Relaxed structures: P-3m1 SnSe2(0001) on P21/c LaVO4(010)

7 cells of SnSe2(0001) on 2 of LaVO4(010), with [1-100] along [100]; the film is strained by +2.0% and +0.0% in the plane and −0.8% along its normal. The learned potential PET-MAD placed the film on the substrate, for up to three pairs of terminations. DFT then relaxed up to 6 Å on each side of the interface, with the rest of the substrate held and the rest of the film rigid, and the same atoms of each slab alone.

The interface (20 La, 80 O, 56 Se, 28 Sn and 20 V atoms), relaxed in r2SCAN+rVV10:
204
Lattice="6.707 0 0 3.0819 13.5573 0 0 0 56" pbc="T T F"
O 4.454 5.15 7.195
O 9.348 11.929 7.195
O 6.929 6.565 7.759
O 5.116 13.344 7.759
V 5.796 5.399 8.218
V 3.983 12.177 8.218
La 2.387 5.332 8.332
La 7.282 12.11 8.332
O 2.453 2.802 8.424
O 7.347 9.58 8.424
O 6.85 4.057 8.487
O 5.037 10.835 8.487
O 4.662 0.905 8.828
O 2.85 7.684 8.828
V 3.544 2.06 9.482
V 8.439 8.839 9.482
La 6.923 1.865 9.582
La 5.111 8.644 9.582
O 5.062 6.028 9.656
O 3.25 12.807 9.656
O 4.634 3.218 10.052
O 2.821 9.997 10.052
O 2.47 1.496 10.711
O 2.429 5.22 10.723
O 7.365 8.274 10.711
O 7.324 11.998 10.723
O 6.993 3.504 11.444
O 5.18 10.282 11.444
O 6.534 0.804 11.849
La 4.691 4.907 11.831
O 4.721 7.582 11.849
La 2.878 11.685 11.831
V 1.301 4.756 11.939
V 6.195 11.535 11.939
O 6.896 5.952 12.38
O 5.083 12.73 12.38
O 4.477 2.595 12.742
O 2.665 9.374 12.742
V 5.573 1.352 13.149
V 3.76 8.131 13.149
La 2.255 1.513 13.211
O 2.265 4.159 13.219
La 7.15 8.291 13.211
O 7.159 10.938 13.219
O 4.495 0.11 13.576
O 2.682 6.889 13.576
O 4.868 5.045 14.329
O 3.056 11.824 14.329
O 6.733 1.734 14.366
O 4.921 8.512 14.366
O 7.107 6.669 15.119
O 5.294 13.447 15.119
O 2.63 2.619 15.476
La 2.639 5.266 15.484
V 6.029 5.427 15.546
O 7.524 9.398 15.476
La 7.534 12.044 15.484
V 4.216 12.205 15.546
O 7.124 4.183 15.953
O 5.312 10.962 15.953
O 4.677 0.794 16.371
O 2.865 7.573 16.371
La 6.899 1.877 16.84
V 3.582 2.037 16.778
O 5.077 6.009 16.848
La 5.086 8.655 16.84
V 8.476 8.816 16.778
O 3.265 12.787 16.848
O 4.659 3.279 17.205
O 2.847 10.058 17.205
O 2.421 1.656 17.995
O 2.474 5.123 17.958
O 7.315 8.434 17.995
O 7.368 11.902 17.958
O 6.942 3.499 18.748
O 5.13 10.278 18.748
O 6.524 0.77 19.105
La 4.703 4.902 19.113
O 4.712 7.549 19.105
La 2.89 11.681 19.113
V 1.313 4.741 19.175
V 6.207 11.52 19.175
O 6.93 5.99 19.536
O 5.109 12.763 19.537
O 4.41 2.551 19.924
O 2.618 9.335 19.941
V 5.531 1.362 20.37
La 2.19 1.506 20.441
V 3.743 8.142 20.384
O 2.264 4.206 20.488
La 7.119 8.293 20.462
O 7.154 10.986 20.491
O 4.542 0.091 20.873
O 2.757 6.866 20.869
O 6.639 1.837 21.597
O 4.958 4.878 21.632
O 4.867 8.613 21.605
O 3.117 11.664 21.656
O 7.115 6.599 22.254
O 5.281 13.365 22.259
O 2.499 2.607 22.596
O 7.473 9.438 22.638
La 2.718 5.226 22.755
La 7.566 12.039 22.753
V 6.024 5.467 22.861
V 4.187 12.242 22.882
O 7.124 4.319 23.571
O 5.309 11.099 23.571
O 2.654 7.5 23.717
O 4.4 0.761 23.817
O 4.941 6.237 23.905
O 3.105 13.024 23.928
La 6.598 1.996 23.994
V 3.293 2.074 24.019
La 4.846 8.749 24.013
V 8.264 8.793 24.026
O 4.311 3.37 24.388
O 2.629 10.008 24.512
O 1.985 1.831 25.093
O 6.958 8.446 25.068
Se 5.623 1.985 27.246
Se 2.231 3.997 27.25
Se 5.561 5.907 27.273
Se 2.218 7.805 27.321
Se 5.411 9.771 27.327
Se 8.766 11.698 27.269
Se 5.386 13.541 27.284
Sn 4.531 0.013 28.843
Sn 1.167 1.992 28.763
Sn 4.468 3.981 28.8
Sn 7.789 5.864 28.848
Sn 7.718 9.758 28.823
Sn 4.385 7.805 28.907
Sn 4.3 11.692 28.892
Se 3.396 2.007 30.331
Se 0.067 0.102 30.391
Se 6.698 3.903 30.359
Se 3.316 5.845 30.44
Se 6.648 7.82 30.401
Se 3.206 9.762 30.441
Se 6.56 11.645 30.435
Se 2.308 0.058 33.43
Se 5.623 1.994 33.43
Se 2.231 3.931 33.43
Se 5.545 5.868 33.43
Se 2.153 7.805 33.43
Se 5.468 9.742 33.43
Se 8.783 11.678 33.43
Sn 4.544 0.058 34.993
Sn 1.152 1.994 34.993
Sn 4.466 3.931 34.993
Sn 7.781 5.868 34.993
Sn 4.389 7.805 34.993
Sn 7.704 9.742 34.993
Sn 4.311 11.678 34.993
Se 0.073 0.058 36.555
Se 3.387 1.994 36.555
Se 6.702 3.931 36.555
Se 3.31 5.868 36.555
Se 6.625 7.805 36.555
Se 3.232 9.742 36.555
Se 6.547 11.678 36.555
Se 2.308 0.058 39.599
Se 5.623 1.994 39.599
Se 2.231 3.931 39.599
Se 5.545 5.868 39.599
Se 2.153 7.805 39.599
Se 5.468 9.742 39.599
Se 8.783 11.678 39.599
Sn 4.544 0.058 41.162
Sn 1.152 1.994 41.162
Sn 4.466 3.931 41.162
Sn 7.781 5.868 41.162
Sn 4.389 7.805 41.162
Sn 7.704 9.742 41.162
Sn 4.311 11.678 41.162
Se 0.073 0.058 42.725
Se 3.387 1.994 42.725
Se 6.702 3.931 42.725
Se 3.31 5.868 42.725
Se 6.625 7.805 42.725
Se 3.232 9.742 42.725
Se 6.547 11.678 42.725
Se 2.302 0.046 45.732
Se 5.617 1.982 45.732
Se 2.225 3.919 45.732
Se 5.539 5.856 45.732
Se 2.147 7.793 45.732
Se 5.462 9.73 45.732
Se 8.776 11.666 45.732
Sn 4.535 0.047 47.294
Sn 1.143 1.983 47.294
Sn 4.458 3.92 47.294
Sn 7.773 5.857 47.294
Sn 4.38 7.794 47.294
Sn 7.695 9.73 47.294
Sn 4.303 11.667 47.294
Se 0.066 0.049 48.849
Se 3.38 1.986 48.849
Se 6.695 3.923 48.849
Se 3.303 5.86 48.849
Se 6.617 7.796 48.849
Se 3.225 9.733 48.849
Se 6.54 11.67 48.849

The strained slab of P-3m1 SnSe2(0001) alone (56 Se and 28 Sn atoms), relaxed in r2SCAN+rVV10:
84
Lattice="6.707 0 0 3.0819 13.5573 0 0 0 34.56" pbc="T T F"
Se 2.28 0.085 6.51
Se 5.595 2.022 6.51
Se 2.203 3.958 6.51
Se 5.517 5.895 6.51
Se 2.125 7.832 6.51
Se 5.44 9.769 6.51
Se 8.755 11.706 6.51
Sn 4.517 0.088 8.064
Sn 1.125 2.024 8.064
Sn 4.44 3.961 8.064
Sn 7.755 5.898 8.064
Sn 4.362 7.835 8.064
Sn 7.677 9.771 8.064
Sn 4.285 11.708 8.064
Se 0.044 0.089 9.626
Se 3.359 2.026 9.626
Se 6.673 3.962 9.626
Se 3.281 5.899 9.626
Se 6.596 7.836 9.626
Se 3.204 9.773 9.626
Se 6.518 11.709 9.626
Se 2.273 0.077 12.632
Se 5.588 2.014 12.632
Se 2.196 3.95 12.632
Se 5.51 5.887 12.632
Se 2.118 7.824 12.632
Se 5.433 9.761 12.632
Se 8.747 11.697 12.632
Sn 4.509 0.077 14.195
Sn 1.117 2.014 14.195
Sn 4.431 3.95 14.195
Sn 7.746 5.887 14.195
Sn 4.354 7.824 14.195
Sn 7.668 9.761 14.195
Sn 4.276 11.697 14.195
Se 0.038 0.077 15.757
Se 3.352 2.014 15.757
Se 6.667 3.95 15.757
Se 3.275 5.887 15.757
Se 6.589 7.824 15.757
Se 3.197 9.761 15.757
Se 6.512 11.697 15.757
Se 2.273 0.077 18.801
Se 5.588 2.014 18.801
Se 2.196 3.95 18.801
Se 5.51 5.887 18.801
Se 2.118 7.824 18.801
Se 5.433 9.761 18.801
Se 8.747 11.697 18.801
Sn 4.509 0.077 20.364
Sn 1.117 2.014 20.364
Sn 4.431 3.95 20.364
Sn 7.746 5.887 20.364
Sn 4.354 7.824 20.364
Sn 7.668 9.761 20.364
Sn 4.276 11.697 20.364
Se 0.038 0.077 21.926
Se 3.352 2.014 21.926
Se 6.667 3.95 21.926
Se 3.275 5.887 21.926
Se 6.589 7.824 21.926
Se 3.197 9.761 21.926
Se 6.512 11.697 21.926
Se 2.267 0.065 24.934
Se 5.582 2.002 24.934
Se 2.189 3.938 24.934
Se 5.504 5.875 24.934
Se 2.112 7.812 24.934
Se 5.426 9.749 24.934
Se 8.741 11.685 24.934
Sn 4.5 0.066 26.495
Sn 1.108 2.002 26.495
Sn 4.423 3.939 26.495
Sn 7.737 5.876 26.495
Sn 4.345 7.813 26.495
Sn 7.66 9.749 26.495
Sn 4.268 11.686 26.495
Se 0.03 0.068 28.05
Se 3.345 2.005 28.05
Se 6.66 3.942 28.05
Se 3.268 5.879 28.05
Se 6.582 7.815 28.05
Se 3.19 9.752 28.05
Se 6.505 11.689 28.05
